Relaxed surfaces of ErLuNi (Pnma)

Miller indices refer to the conventional cell with roughly a = 6.8 Å, b = 4.7 Å, c = 8.2 Å. A slab's termination, or an adsorbate's site, needn't be the most stable one. Unless it was free, the lattice is the bulk crystal's, which may come from another functional.

A (001) slab (8 Er, 8 Lu and 8 Ni atoms), relaxed in r2SCAN:
24
Lattice="4.6815 0 0 0 6.7425 0 0 0 30.4374" pbc="T T F"
Er 3.511 0.288 7.659
Lu 1.17 4.25 8.236
Ni 1.17 1.698 8.567
Ni 3.511 5.205 9.565
Lu 3.511 2.542 9.846
Er 1.17 0.035 10.376
Er 1.17 3.403 11.817
Ni 3.511 1.668 12.44
Lu 3.511 5.691 12.429
Lu 1.17 0.843 13.836
Ni 1.17 4.93 13.915
Er 3.511 3.167 14.549
Er 3.511 6.538 15.888
Ni 1.17 1.559 16.523
Lu 1.17 4.214 16.602
Lu 3.511 2.32 18.008
Ni 3.511 5.039 17.998
Er 1.17 0.031 18.621
Er 1.17 3.406 20.062
Lu 3.511 5.913 20.591
Ni 3.511 1.834 20.873
Ni 1.17 5.069 21.871
Lu 1.17 0.879 22.202
Er 3.511 3.659 22.778

A (010) slab (12 Er, 12 Lu and 12 Ni atoms), relaxed in r2SCAN:
36
Lattice="6.7425 0 0 0 8.2573 0 0 0 26.9838" pbc="T T F"
Lu 2.621 0.779 7.408
Lu 5.992 3.35 7.408
Er 3.105 5.482 7.727
Er 6.476 6.904 7.727
Ni 5.099 0.973 8.157
Ni 1.727 3.156 8.157
Ni 5.121 5.047 9.452
Ni 1.75 7.339 9.452
Er 0.311 1.358 9.878
Er 3.682 2.771 9.878
Lu 0.92 4.795 10.031
Lu 4.292 7.591 10.031
Lu 2.464 0.732 12.34
Lu 5.835 3.397 12.34
Er 3.259 5.5 12.355
Er 6.63 6.886 12.355
Ni 5.115 0.752 12.455
Ni 1.744 3.377 12.455
Ni 4.998 4.88 14.529
Ni 1.627 7.505 14.529
Er 0.113 1.372 14.629
Er 3.484 2.757 14.629
Lu 0.908 4.86 14.644
Lu 4.279 7.526 14.644
Lu 2.451 0.666 16.953
Lu 5.822 3.463 16.953
Er 3.061 5.486 17.105
Er 6.432 6.9 17.105
Ni 4.992 0.918 17.532
Ni 1.621 3.211 17.532
Ni 5.015 5.102 18.827
Ni 1.644 7.284 18.827
Er 0.267 1.354 19.257
Er 3.638 2.775 19.257
Lu 0.75 4.907 19.576
Lu 4.121 7.478 19.576

A (210) slab (16 Er, 16 Lu and 16 Ni atoms), relaxed in r2SCAN with the first 24 atoms held:
48
Lattice="8.2573 0 0 0 11.5381 0 0 0 24.7739" pbc="T T F"
Er 1.386 0.882 10.429
Ni 0.74 3.805 10.376
Er 2.743 6.651 10.429
Ni 3.388 9.574 10.376
Lu 3.443 3.401 10.936
Lu 0.685 9.171 10.936
Lu 4.814 0.398 11.102
Lu 7.572 6.167 11.102
Er 6.872 2.917 11.609
Er 5.514 8.686 11.609
Ni 4.869 5.763 11.662
Ni 7.517 11.532 11.662
Ni 3.388 1.835 13.111
Ni 0.74 7.604 13.111
Er 1.386 4.681 13.165
Er 2.743 10.45 13.165
Lu 0.685 1.431 13.672
Lu 3.443 7.201 13.672
Lu 4.814 4.197 13.838
Lu 7.572 9.966 13.838
Er 5.514 0.947 14.345
Er 6.872 6.716 14.345
Ni 7.517 3.793 14.398
Ni 4.869 9.562 14.398
Er 2.635 2.919 7.761
Er 1.494 8.688 7.761
Ni 1.018 0.136 7.983
Ni 3.111 5.905 7.983
Lu 0.506 5.456 8.221
Lu 3.623 11.225 8.221
Lu 7.465 2.291 8.322
Lu 4.921 8.06 8.322
Ni 4.783 2.068 9.017
Er 5.399 4.86 8.971
Ni 7.602 7.837 9.017
Er 6.987 10.629 8.971
Er 2.859 2.739 15.803
Ni 3.474 5.53 15.757
Er 1.27 8.508 15.803
Ni 0.655 11.299 15.757
Lu 0.792 5.307 16.452
Lu 3.336 11.076 16.452
Lu 7.751 2.142 16.553
Lu 4.635 7.911 16.553
Ni 5.146 1.693 16.791
Ni 7.24 7.462 16.791
Er 5.622 4.679 17.013
Er 6.764 10.448 17.013
